Relaxed structures from a DFT study of a neutral Ca atom on Ga's site in clean GaN(10-10)

They can include metastable forms and reference structures, such as a clean host or a free molecule. Learned potentials proposed many of the starting structures, and made any amorphous part.

A slab (CaGa79H16N80, net moment 1 μB), relaxed in r2SCAN+rVV10 with the first 48 atoms held:
176
Lattice="12.7076 0 0 0 10.3482 0 0 0 25" pbc="T T F"
H 0 4.658 6
H 3.177 4.658 6
H 6.354 4.658 6
H 9.531 4.658 6
H 0 9.832 6
H 3.177 9.832 6
H 6.354 9.832 6
H 9.531 9.832 6
H 0 2.281 6.529
H 3.177 2.281 6.529
H 6.354 2.281 6.529
H 9.531 2.281 6.529
H 0 7.455 6.529
H 3.177 7.455 6.529
H 6.354 7.455 6.529
H 9.531 7.455 6.529
Ga 0 0 7.483
Ga 3.177 0 7.483
Ga 6.354 0 7.483
Ga 9.531 0 7.483
N 0 1.949 7.483
N 3.177 1.949 7.483
N 6.354 1.949 7.483
N 9.531 1.949 7.483
Ga 0 5.174 7.483
Ga 3.177 5.174 7.483
Ga 6.354 5.174 7.483
Ga 9.531 5.174 7.483
N 0 7.123 7.483
N 3.177 7.123 7.483
N 6.354 7.123 7.483
N 9.531 7.123 7.483
Ga 1.589 2.587 8.4
Ga 4.765 2.587 8.4
Ga 7.942 2.587 8.4
Ga 11.119 2.587 8.4
N 1.589 4.536 8.4
N 4.765 4.536 8.4
N 7.942 4.536 8.4
N 11.119 4.536 8.4
Ga 1.589 7.761 8.4
Ga 4.765 7.761 8.4
Ga 7.942 7.761 8.4
Ga 11.119 7.761 8.4
N 1.589 9.71 8.4
N 4.765 9.71 8.4
N 7.942 9.71 8.4
N 11.119 9.71 8.4
N 1.589 1.931 10.217
N 4.765 1.931 10.216
N 7.941 1.931 10.217
N 11.119 1.931 10.217
Ga 1.588 5.148 10.23
Ga 4.765 5.148 10.23
Ga 7.942 5.148 10.23
Ga 11.119 5.147 10.231
N 1.588 7.105 10.217
N 4.765 7.105 10.217
N 7.942 7.105 10.217
N 11.119 7.105 10.218
Ga 1.588 10.322 10.229
Ga 4.765 10.322 10.229
Ga 7.943 10.322 10.229
Ga 11.119 10.322 10.229
Ga 0.001 2.571 11.144
Ga 3.178 2.571 11.146
Ga 6.353 2.571 11.146
Ga 9.53 2.571 11.144
Ga 0 7.745 11.146
Ga 3.177 7.745 11.145
Ga 6.354 7.745 11.145
Ga 9.53 7.745 11.146
N 0.001 4.519 11.159
N 3.177 4.519 11.158
N 6.354 4.518 11.158
N 9.53 4.519 11.159
N 0 9.692 11.156
N 3.177 9.692 11.155
N 6.354 9.692 11.155
N 9.531 9.692 11.156
N 0.002 1.931 12.976
N 3.18 1.93 12.978
N 6.351 1.93 12.978
N 9.528 1.931 12.976
Ga 0.002 5.152 12.993
Ga 3.177 5.151 12.991
Ga 6.353 5.151 12.991
Ga 9.529 5.152 12.993
N 0.001 7.103 12.98
N 3.177 7.103 12.979
N 6.354 7.103 12.979
N 9.53 7.103 12.98
Ga 0 10.328 12.989
Ga 3.176 10.328 12.987
Ga 6.355 10.328 12.987
Ga 9.531 10.328 12.989
Ga 1.593 2.572 13.894
Ga 4.765 2.568 13.902
Ga 7.937 2.572 13.894
Ga 11.119 2.572 13.884
N 1.592 4.52 13.911
N 4.765 4.516 13.906
N 7.939 4.52 13.911
N 11.119 4.52 13.908
Ga 1.589 7.746 13.892
Ga 4.765 7.748 13.887
Ga 7.941 7.746 13.892
Ga 11.119 7.747 13.889
N 1.588 9.692 13.903
N 4.765 9.692 13.9
N 7.943 9.692 13.903
N 11.119 9.693 13.906
N 1.599 1.936 15.727
N 4.765 1.927 15.738
N 7.932 1.936 15.727
N 11.119 1.927 15.721
N 1.589 7.095 15.737
N 4.765 7.095 15.729
N 7.941 7.095 15.737
N 11.119 7.102 15.733
Ga 1.586 10.332 15.746
Ga 4.765 10.326 15.743
Ga 7.945 10.332 15.746
Ga 1.591 5.136 15.762
Ga 4.765 5.139 15.75
Ga 7.94 5.136 15.762
Ga 11.119 5.143 15.758
Ga 11.119 10.321 15.755
Ga 0.002 2.581 16.597
Ga 9.529 2.581 16.597
Ga 0.001 7.767 16.603
Ga 3.18 7.751 16.603
Ga 6.351 7.751 16.603
Ga 9.53 7.767 16.603
N 3.178 9.683 16.639
N 6.353 9.683 16.639
Ga 3.199 2.576 16.67
Ga 6.332 2.576 16.67
N 0 4.522 16.665
N 3.188 4.528 16.675
N 6.342 4.528 16.675
N 9.531 4.522 16.665
N 0.003 9.704 16.661
N 9.528 9.704 16.661
N 3.104 1.905 18.478
N 6.427 1.905 18.478
N 9.557 1.916 18.494
N 12.681 1.916 18.494
N -0.001 7.088 18.497
N 3.203 7.104 18.526
N 6.328 7.104 18.526
N 9.531 7.088 18.497
Ga 3.123 10.342 18.517
Ga 6.408 10.342 18.517
Ga 3.18 5.13 18.571
Ga 6.351 5.13 18.571
Ga 9.533 5.147 18.59
Ga 12.706 5.147 18.59
Ga 9.533 10.322 18.594
Ga 12.705 10.322 18.594
Ga 1.569 2.743 19.09
Ga 7.961 2.743 19.09
Ga 11.119 2.748 19.131
Ga 1.588 7.9 19.133
Ga 7.943 7.9 19.133
Ga 11.119 7.909 19.132
Ga 4.765 8.008 19.136
N 4.765 4.445 19.38
N 1.59 4.537 19.399
N 7.94 4.537 19.399
N 11.119 4.538 19.405
N 1.586 9.688 19.401
N 7.945 9.688 19.401
N 11.119 9.697 19.399
N 4.765 9.824 19.401
Ca 4.765 2.148 19.992

A slab (CaGa79H16N80, net moment 1 μB), relaxed in r2SCAN+rVV10 with the first 48 atoms held:
176
Lattice="12.7076 0 0 0 10.3482 0 0 0 25" pbc="T T F"
H 0 4.658 6
H 3.177 4.658 6
H 6.354 4.658 6
H 9.531 4.658 6
H 0 9.832 6
H 3.177 9.832 6
H 6.354 9.832 6
H 9.531 9.832 6
H 0 2.281 6.529
H 3.177 2.281 6.529
H 6.354 2.281 6.529
H 9.531 2.281 6.529
H 0 7.455 6.529
H 3.177 7.455 6.529
H 6.354 7.455 6.529
H 9.531 7.455 6.529
Ga 0 0 7.483
Ga 3.177 0 7.483
Ga 6.354 0 7.483
Ga 9.531 0 7.483
N 0 1.949 7.483
N 3.177 1.949 7.483
N 6.354 1.949 7.483
N 9.531 1.949 7.483
Ga 0 5.174 7.483
Ga 3.177 5.174 7.483
Ga 6.354 5.174 7.483
Ga 9.531 5.174 7.483
N 0 7.123 7.483
N 3.177 7.123 7.483
N 6.354 7.123 7.483
N 9.531 7.123 7.483
Ga 1.589 2.587 8.4
Ga 4.765 2.587 8.4
Ga 7.942 2.587 8.4
Ga 11.119 2.587 8.4
N 1.589 4.536 8.4
N 4.765 4.536 8.4
N 7.942 4.536 8.4
N 11.119 4.536 8.4
Ga 1.589 7.761 8.4
Ga 4.765 7.761 8.4
Ga 7.942 7.761 8.4
Ga 11.119 7.761 8.4
N 1.589 9.71 8.4
N 4.765 9.71 8.4
N 7.942 9.71 8.4
N 11.119 9.71 8.4
N 1.589 1.931 10.218
N 4.765 1.931 10.218
N 7.942 1.931 10.218
N 11.12 1.931 10.218
Ga 1.589 5.148 10.229
Ga 4.764 5.148 10.229
Ga 7.942 5.147 10.229
Ga 11.12 5.147 10.229
N 1.59 7.105 10.217
N 4.764 7.105 10.217
N 7.941 7.105 10.216
N 11.12 7.105 10.216
Ga 1.59 10.322 10.231
Ga 4.764 10.322 10.231
Ga 7.942 10.322 10.23
Ga 11.119 10.322 10.23
Ga 0.002 2.571 11.147
Ga 3.177 2.57 11.149
Ga 6.352 2.571 11.146
Ga 9.531 2.57 11.146
Ga 0.002 7.746 11.144
Ga 3.177 7.746 11.147
Ga 6.352 7.746 11.144
Ga 9.531 7.746 11.14
N 0.001 4.518 11.155
N 3.177 4.518 11.157
N 6.353 4.518 11.155
N 9.531 4.517 11.154
N -0.001 9.693 11.156
N 3.177 9.693 11.161
N 6.354 9.693 11.155
N 9.531 9.693 11.159
N 0.003 1.93 12.981
N 3.177 1.928 12.982
N 6.351 1.93 12.981
N 9.531 1.928 12.982
Ga 0.003 5.151 12.987
Ga 3.177 5.153 12.99
Ga 6.351 5.151 12.987
Ga 9.531 5.151 12.985
N 0.003 7.102 12.976
N 3.177 7.105 12.981
N 6.351 7.102 12.976
N 9.531 7.102 12.971
Ga 0.003 10.327 12.99
Ga 3.177 10.324 12.999
Ga 6.351 10.327 12.988
Ga 9.531 10.325 12.994
Ga 1.592 2.57 13.9
Ga 4.762 2.57 13.899
Ga 7.939 2.571 13.89
Ga 11.122 2.57 13.891
N 1.589 4.517 13.903
N 4.765 4.517 13.903
N 7.942 4.516 13.898
N 11.119 4.516 13.898
Ga 7.942 7.745 13.88
Ga 11.12 7.745 13.881
Ga 1.589 7.751 13.894
Ga 4.765 7.751 13.893
N 1.581 9.696 13.909
N 4.773 9.696 13.908
N 7.939 9.691 13.906
N 11.123 9.691 13.907
N 1.598 1.93 15.743
N 4.756 1.93 15.743
N 7.939 1.921 15.736
N 11.122 1.921 15.736
Ga 1.586 5.147 15.75
Ga 4.767 5.147 15.749
Ga 7.941 5.14 15.744
Ga 11.121 5.14 15.744
N 1.583 7.098 15.734
N 4.771 7.098 15.734
N 7.943 7.098 15.718
N 11.119 7.098 15.718
Ga 1.612 10.317 15.773
Ga 4.741 10.318 15.771
Ga 7.934 10.316 15.753
Ga 11.129 10.315 15.755
Ga 0.007 2.571 16.614
Ga 3.177 2.603 16.643
Ga 6.346 2.572 16.612
Ga 9.531 2.59 16.599
N 6.357 4.507 16.646
N 9.531 4.524 16.647
N 12.705 4.507 16.647
Ga 3.177 7.78 16.601
Ga 6.357 7.765 16.594
Ga 9.531 7.75 16.594
Ga 12.705 7.765 16.596
N 3.178 9.675 16.638
N 9.53 9.69 16.643
N 3.177 4.556 16.656
N 0.007 9.705 16.689
N 6.346 9.705 16.687
N 0.025 1.904 18.533
N 6.328 1.905 18.533
N 9.53 1.903 18.488
N 3.177 2.094 18.542
N 6.412 7.057 18.454
N 9.531 7.066 18.488
N 12.652 7.058 18.456
N 3.177 7.157 18.533
Ga 9.531 10.318 18.544
Ga 6.391 5.134 18.554
Ga 9.531 5.122 18.578
Ga 12.671 5.135 18.556
Ga 3.176 5.181 18.571
Ga 6.394 10.296 18.613
Ga 12.67 10.294 18.622
Ca 3.183 10.25 18.955
Ga 7.941 2.708 19.141
Ga 11.12 2.708 19.141
Ga 7.961 7.897 19.132
Ga 11.102 7.898 19.133
Ga 1.579 2.835 19.158
Ga 4.774 2.837 19.157
Ga 1.508 7.8 19.204
Ga 4.846 7.79 19.202
N 7.951 4.498 19.385
N 11.111 4.498 19.385
N 1.567 4.633 19.403
N 4.787 4.636 19.402
N 7.992 9.685 19.41
N 11.066 9.686 19.41
N 1.267 9.517 19.742
N 5.1 9.509 19.745

A slab (CaGa79H16N80, net moment 1 μB), relaxed in r2SCAN+rVV10 with the first 48 atoms held:
176
Lattice="12.7076 0 0 0 10.3482 0 0 0 25" pbc="T T F"
H 0 4.658 6
H 3.177 4.658 6
H 6.354 4.658 6
H 9.531 4.658 6
H 0 9.832 6
H 3.177 9.832 6
H 6.354 9.832 6
H 9.531 9.832 6
H 0 2.281 6.529
H 3.177 2.281 6.529
H 6.354 2.281 6.529
H 9.531 2.281 6.529
H 0 7.455 6.529
H 3.177 7.455 6.529
H 6.354 7.455 6.529
H 9.531 7.455 6.529
Ga 0 0 7.483
Ga 3.177 0 7.483
Ga 6.354 0 7.483
Ga 9.531 0 7.483
N 0 1.949 7.483
N 3.177 1.949 7.483
N 6.354 1.949 7.483
N 9.531 1.949 7.483
Ga 0 5.174 7.483
Ga 3.177 5.174 7.483
Ga 6.354 5.174 7.483
Ga 9.531 5.174 7.483
N 0 7.123 7.483
N 3.177 7.123 7.483
N 6.354 7.123 7.483
N 9.531 7.123 7.483
Ga 1.589 2.587 8.4
Ga 4.765 2.587 8.4
Ga 7.942 2.587 8.4
Ga 11.119 2.587 8.4
N 1.589 4.536 8.4
N 4.765 4.536 8.4
N 7.942 4.536 8.4
N 11.119 4.536 8.4
Ga 1.589 7.761 8.4
Ga 4.765 7.761 8.4
Ga 7.942 7.761 8.4
Ga 11.119 7.761 8.4
N 1.589 9.71 8.4
N 4.765 9.71 8.4
N 7.942 9.71 8.4
N 11.119 9.71 8.4
N 1.588 1.93 10.214
N 4.765 1.93 10.214
N 7.949 1.929 10.21
N 11.113 1.929 10.21
Ga 1.59 5.148 10.231
Ga 4.764 5.148 10.231
Ga 7.943 5.149 10.231
Ga 11.119 5.149 10.231
N 1.589 7.105 10.218
N 4.765 7.105 10.218
N 7.943 7.105 10.218
N 11.118 7.105 10.218
Ga 1.588 10.321 10.232
Ga 4.765 10.321 10.232
Ga 7.942 10.321 10.231
Ga 11.119 10.321 10.231
Ga 3.177 2.566 11.149
Ga 6.36 2.571 11.131
Ga 9.531 2.567 11.148
Ga 12.701 2.571 11.131
Ga 0 7.744 11.147
Ga 3.177 7.746 11.149
Ga 6.354 7.745 11.147
Ga 9.531 7.746 11.147
N 0 4.52 11.158
N 3.177 4.516 11.16
N 6.354 4.52 11.158
N 9.531 4.517 11.161
N -0.001 9.69 11.159
N 3.177 9.693 11.16
N 6.355 9.69 11.159
N 9.531 9.692 11.164
N 6.373 1.932 12.944
N 12.688 1.932 12.944
N 3.177 1.933 12.981
N 9.531 1.928 12.983
Ga 3.177 5.145 12.996
Ga 6.355 5.149 12.994
Ga 9.531 5.149 12.993
Ga 12.706 5.149 12.994
N 3.177 7.094 12.981
N 6.357 7.099 12.981
N 9.531 7.102 12.983
N 12.704 7.099 12.981
Ga 0.003 10.333 12.992
Ga 3.177 10.33 12.997
Ga 6.351 10.333 12.992
Ga 9.531 10.327 12.998
Ga 1.566 2.562 13.887
Ga 4.787 2.562 13.887
Ga 7.939 2.561 13.896
Ga 11.122 2.561 13.896
N 1.588 4.522 13.918
N 4.766 4.522 13.918
N 7.943 4.512 13.912
N 11.119 4.512 13.912
Ga 1.589 7.744 13.887
Ga 4.765 7.744 13.887
Ga 7.942 7.749 13.892
Ga 11.12 7.749 13.892
N 1.59 9.677 13.902
N 4.764 9.677 13.902
N 7.939 9.695 13.918
N 11.122 9.695 13.918
N 1.404 1.856 15.631
N 4.949 1.856 15.631
N 7.971 1.927 15.75
N 11.09 1.927 15.75
N 1.586 7.141 15.744
N 4.768 7.141 15.744
N 7.947 7.095 15.734
N 11.114 7.095 15.734
Ga 7.95 5.144 15.753
Ga 11.112 5.144 15.754
Ga 1.594 5.17 15.766
Ga 4.759 5.17 15.765
Ga 1.551 10.31 15.75
Ga 4.802 10.31 15.75
Ga 7.945 10.322 15.769
Ga 11.117 10.322 15.77
Ga 6.371 2.577 16.605
Ga 9.531 2.592 16.619
Ga 12.69 2.578 16.605
Ga 3.177 7.815 16.628
Ga 6.366 7.762 16.612
Ga 9.531 7.757 16.612
Ga 12.695 7.762 16.613
N 6.356 4.524 16.659
N 9.531 4.528 16.675
N 12.705 4.524 16.66
N 3.177 4.658 16.674
N 6.372 9.685 16.695
N 9.531 9.689 16.673
N 12.689 9.685 16.696
N 3.177 9.793 16.738
Ca 3.176 2.387 16.826
N 9.531 1.894 18.516
N 3.177 7.1 18.536
N 6.374 7.061 18.507
N 9.531 7.071 18.514
N 12.687 7.061 18.507
N 0.025 1.904 18.551
N 6.329 1.904 18.551
Ga 6.388 5.126 18.556
Ga 9.531 5.128 18.598
Ga 12.675 5.126 18.558
Ga 3.174 5.164 18.553
Ga 6.356 10.296 18.612
Ga 9.531 10.297 18.594
Ga 12.705 10.296 18.613
Ga 3.176 10.268 18.808
Ga 7.944 2.705 19.148
Ga 11.118 2.705 19.149
N 3.176 1.815 19.153
Ga 1.562 7.857 19.16
Ga 4.791 7.858 19.159
Ga 7.949 7.897 19.151
Ga 11.112 7.897 19.151
N 1.579 4.515 19.339
N 4.774 4.513 19.331
Ga 1.562 2.687 19.364
Ga 4.791 2.683 19.363
N 7.944 4.499 19.405
N 11.117 4.499 19.406
N 7.949 9.686 19.414
N 11.112 9.686 19.415
N 1.544 9.631 19.466
N 4.809 9.632 19.465

A slab (CaGa79H16N80, net moment 1 μB), relaxed in r2SCAN+rVV10 with the first 48 atoms held:
176
Lattice="12.7076 0 0 0 10.3482 0 0 0 25" pbc="T T F"
H 0 4.658 6
H 3.177 4.658 6
H 6.354 4.658 6
H 9.531 4.658 6
H 0 9.832 6
H 3.177 9.832 6
H 6.354 9.832 6
H 9.531 9.832 6
H 0 2.281 6.529
H 3.177 2.281 6.529
H 6.354 2.281 6.529
H 9.531 2.281 6.529
H 0 7.455 6.529
H 3.177 7.455 6.529
H 6.354 7.455 6.529
H 9.531 7.455 6.529
Ga 0 0 7.483
Ga 3.177 0 7.483
Ga 6.354 0 7.483
Ga 9.531 0 7.483
N 0 1.949 7.483
N 3.177 1.949 7.483
N 6.354 1.949 7.483
N 9.531 1.949 7.483
Ga 0 5.174 7.483
Ga 3.177 5.174 7.483
Ga 6.354 5.174 7.483
Ga 9.531 5.174 7.483
N 0 7.123 7.483
N 3.177 7.123 7.483
N 6.354 7.123 7.483
N 9.531 7.123 7.483
Ga 1.589 2.587 8.4
Ga 4.765 2.587 8.4
Ga 7.942 2.587 8.4
Ga 11.119 2.587 8.4
N 1.589 4.536 8.4
N 4.765 4.536 8.4
N 7.942 4.536 8.4
N 11.119 4.536 8.4
Ga 1.589 7.761 8.4
Ga 4.765 7.761 8.4
Ga 7.942 7.761 8.4
Ga 11.119 7.761 8.4
N 1.589 9.71 8.4
N 4.765 9.71 8.4
N 7.942 9.71 8.4
N 11.119 9.71 8.4
N 1.585 1.934 10.218
N 4.765 1.929 10.219
N 7.945 1.935 10.219
N 11.118 1.931 10.221
Ga 1.589 5.147 10.23
Ga 4.764 5.149 10.232
Ga 7.942 5.147 10.23
Ga 11.12 5.148 10.231
N 1.586 7.102 10.216
N 4.765 7.107 10.222
N 7.946 7.102 10.217
N 11.119 7.105 10.219
Ga 1.58 10.326 10.222
Ga 4.764 10.317 10.231
Ga 7.952 10.327 10.221
Ga 11.119 10.321 10.233
Ga 0.001 2.572 11.149
Ga 3.177 2.569 11.15
Ga 6.352 2.57 11.147
Ga 9.531 2.572 11.149
Ga 0.002 7.745 11.146
Ga 6.358 7.75 11.144
Ga 9.531 7.744 11.147
Ga 3.173 7.752 11.146
N 3.156 9.696 11.131
N 6.377 9.694 11.128
N 0 4.519 11.162
N 3.176 4.516 11.158
N 6.355 4.516 11.158
N 9.531 4.519 11.163
N 9.531 9.692 11.167
N 12.705 9.692 11.162
N 0 1.929 12.985
N 3.179 1.935 12.986
N 6.35 1.936 12.986
N 9.53 1.927 12.989
Ga 0.004 5.153 12.994
Ga 3.168 5.152 12.989
Ga 6.359 5.152 12.989
Ga 9.531 5.153 12.994
N 0.002 7.105 12.982
N 3.159 7.092 12.978
N 6.372 7.092 12.977
N 9.532 7.107 12.987
Ga 0.007 10.326 12.994
Ga 3.18 10.323 12.971
Ga 6.345 10.325 12.959
Ga 9.53 10.326 12.997
N 4.767 9.63 13.725
Ga 1.592 2.565 13.901
Ga 4.762 2.602 13.909
Ga 7.936 2.565 13.895
Ga 11.121 2.576 13.892
N 1.586 4.511 13.917
N 7.945 4.509 13.915
N 11.12 4.521 13.913
N 4.765 4.562 13.91
Ga 4.764 7.741 13.854
Ga 7.94 7.747 13.894
Ga 11.125 7.745 13.891
Ga 1.59 7.753 13.898
N 1.589 9.701 13.929
N 7.933 9.7 13.939
N 11.121 9.693 13.913
N 11.121 1.934 15.74
N 1.569 7.087 15.734
N 7.973 7.083 15.735
N 11.131 7.097 15.738
N 1.588 1.934 15.754
N 7.936 1.931 15.759
N 4.766 2.116 15.76
Ga 1.576 5.145 15.761
Ga 7.961 5.138 15.755
Ga 11.128 5.143 15.76
Ga 4.758 5.161 15.77
N 4.77 7.17 15.767
Ga 1.562 10.316 15.796
Ga 8.023 10.327 15.783
Ga 11.148 10.33 15.751
Ca 4.836 10.225 15.872
Ga 0.001 2.589 16.624
Ga 3.171 2.631 16.628
Ga 9.537 2.594 16.614
Ga 6.351 2.651 16.623
Ga 0.003 7.771 16.62
Ga 9.553 7.761 16.601
N 9.54 4.523 16.673
N 12.703 4.523 16.681
N 3.161 4.578 16.698
N 6.37 4.587 16.696
Ga 3.123 7.741 16.663
Ga 6.404 7.664 16.67
N 9.594 9.699 16.677
N 12.676 9.703 16.704
N 2.956 9.616 16.848
N 6.703 9.562 16.959
N 3.157 1.907 18.538
N 6.347 1.93 18.548
N 9.53 1.912 18.52
N 12.697 1.905 18.526
N 0.001 7.092 18.521
N 9.535 7.086 18.506
Ga 0 5.145 18.602
Ga 3.159 5.144 18.631
Ga 6.343 5.123 18.637
Ga 9.535 5.136 18.59
N 3.156 7.08 18.576
N 6.335 7.059 18.58
Ga 9.575 10.324 18.563
Ga 12.702 10.307 18.638
Ga 6.324 0.014 18.727
Ga 3.096 10.307 18.67
Ga 7.941 7.861 19.12
Ga 1.573 2.731 19.169
Ga 4.736 2.73 19.17
Ga 7.949 2.744 19.155
Ga 11.121 2.738 19.157
Ga 1.573 7.927 19.197
Ga 4.742 7.905 19.172
Ga 11.124 7.904 19.157
N 1.572 4.519 19.427
N 4.751 4.516 19.427
N 7.951 4.53 19.417
N 11.116 4.529 19.406
N 4.733 9.7 19.439
N 7.967 9.681 19.383
N 11.102 9.692 19.446
N 1.532 9.706 19.56

A slab (CaGa79H16N80, net moment 1 μB), relaxed in r2SCAN+rVV10 with the first 48 atoms held:
176
Lattice="12.7076 0 0 0 10.3482 0 0 0 25" pbc="T T F"
H 0 4.658 6
H 3.177 4.658 6
H 6.354 4.658 6
H 9.531 4.658 6
H 0 9.832 6
H 3.177 9.832 6
H 6.354 9.832 6
H 9.531 9.832 6
H 0 2.281 6.529
H 3.177 2.281 6.529
H 6.354 2.281 6.529
H 9.531 2.281 6.529
H 0 7.455 6.529
H 3.177 7.455 6.529
H 6.354 7.455 6.529
H 9.531 7.455 6.529
Ga 0 0 7.483
Ga 3.177 0 7.483
Ga 6.354 0 7.483
Ga 9.531 0 7.483
N 0 1.949 7.483
N 3.177 1.949 7.483
N 6.354 1.949 7.483
N 9.531 1.949 7.483
Ga 0 5.174 7.483
Ga 3.177 5.174 7.483
Ga 6.354 5.174 7.483
Ga 9.531 5.174 7.483
N 0 7.123 7.483
N 3.177 7.123 7.483
N 6.354 7.123 7.483
N 9.531 7.123 7.483
Ga 1.589 2.587 8.4
Ga 4.765 2.587 8.4
Ga 7.942 2.587 8.4
Ga 11.119 2.587 8.4
N 1.589 4.536 8.4
N 4.765 4.536 8.4
N 7.942 4.536 8.4
N 11.119 4.536 8.4
Ga 1.589 7.761 8.4
Ga 4.765 7.761 8.4
Ga 7.942 7.761 8.4
Ga 11.119 7.761 8.4
N 1.589 9.71 8.4
N 4.765 9.71 8.4
N 7.942 9.71 8.4
N 11.119 9.71 8.4
N 1.591 1.941 10.224
N 4.763 1.941 10.225
N 7.944 1.93 10.222
N 11.118 1.93 10.222
Ga 1.579 5.146 10.232
Ga 4.774 5.146 10.232
Ga 7.942 5.148 10.233
Ga 11.12 5.147 10.233
N 1.569 7.091 10.216
N 4.786 7.091 10.216
N 7.944 7.107 10.221
N 11.117 7.107 10.221
Ga 1.587 10.327 10.218
Ga 4.766 10.327 10.218
Ga 7.942 10.321 10.232
Ga 11.12 10.321 10.232
N 3.176 9.616 10.953
Ga 3.177 7.724 11.112
Ga 0.001 2.565 11.156
Ga 3.177 2.606 11.167
Ga 6.353 2.566 11.155
Ga 9.531 2.573 11.151
N 6.359 4.511 11.168
N 9.531 4.52 11.167
N 12.702 4.511 11.168
N 3.177 4.565 11.162
Ga 6.356 7.747 11.154
Ga 9.531 7.743 11.153
Ga 12.706 7.747 11.154
N 6.356 9.699 11.181
N 9.531 9.693 11.166
N 12.705 9.699 11.18
N 6.357 1.936 13.002
N 9.531 1.936 12.991
N 12.705 1.936 13.001
N 3.178 2.112 13.004
Ga 6.369 5.146 12.999
Ga 9.531 5.149 13.002
Ga 12.693 5.146 12.999
Ga 3.177 5.165 13.012
N 6.381 7.086 12.984
N 9.531 7.099 12.993
N 12.682 7.086 12.984
N 3.178 7.168 13.014
Ga 6.412 10.333 13.019
Ga 9.532 10.336 12.993
Ga 12.655 10.331 13.02
Ca 3.184 10.218 13.076
Ga 1.59 2.61 13.912
Ga 4.764 2.611 13.913
Ga 7.946 2.573 13.913
Ga 11.117 2.573 13.913
N 7.95 4.516 13.932
N 11.112 4.516 13.932
N 1.572 4.565 13.942
N 4.782 4.565 13.942
Ga 1.534 7.703 13.95
Ga 7.951 7.746 13.909
Ga 11.113 7.747 13.909
N 7.99 9.691 13.943
N 11.073 9.692 13.942
Ga 4.821 7.697 13.951
N 1.315 9.593 14.105
N 5.052 9.589 14.114
N 1.581 1.93 15.769
N 4.772 1.931 15.769
N 7.944 1.923 15.762
N 11.117 1.923 15.762
Ga 1.584 5.137 15.8
Ga 4.769 5.137 15.8
Ga 7.943 5.143 15.779
Ga 11.119 5.144 15.778
N 1.584 7.084 15.801
N 4.77 7.083 15.802
N 7.942 7.103 15.76
N 11.12 7.103 15.76
Ga 1.545 10.323 15.847
Ga 7.95 10.315 15.792
Ga 11.113 10.314 15.791
Ga 4.806 10.325 15.853
Ga 3.176 2.581 16.641
Ga 6.361 2.588 16.645
Ga 9.531 2.588 16.637
Ga 12.701 2.587 16.645
Ga 3.176 7.761 16.647
Ga 9.531 7.759 16.636
N 3.177 4.514 16.697
N 6.363 4.521 16.699
N 9.531 4.525 16.69
N 12.698 4.521 16.7
Ga 6.361 7.759 16.653
Ga 12.701 7.761 16.653
N 3.176 9.704 16.705
N 9.531 9.696 16.709
N 6.393 9.697 16.764
N 12.669 9.698 16.764
N 3.176 1.906 18.547
N 9.53 1.907 18.54
N 3.176 7.084 18.547
N 9.531 7.082 18.535
N 6.356 1.91 18.553
N 12.704 1.909 18.553
Ga 3.176 5.137 18.619
Ga 6.357 5.135 18.625
Ga 9.531 5.136 18.615
Ga 12.704 5.136 18.624
N 6.358 7.081 18.551
N 12.702 7.081 18.551
Ga 3.175 10.312 18.644
Ga 9.532 10.311 18.626
Ga 6.359 10.319 18.674
Ga 12.699 10.317 18.672
Ga 1.588 2.732 19.176
Ga 4.763 2.733 19.175
Ga 7.946 2.734 19.178
Ga 11.115 2.733 19.178
Ga 1.587 7.896 19.181
Ga 4.765 7.896 19.18
Ga 7.946 7.892 19.182
Ga 11.115 7.894 19.184
N 1.588 4.523 19.424
N 4.765 4.523 19.424
N 7.946 4.524 19.428
N 11.115 4.524 19.429
N 1.588 9.688 19.444
N 4.763 9.688 19.443
N 7.954 9.686 19.451
N 11.106 9.687 19.458
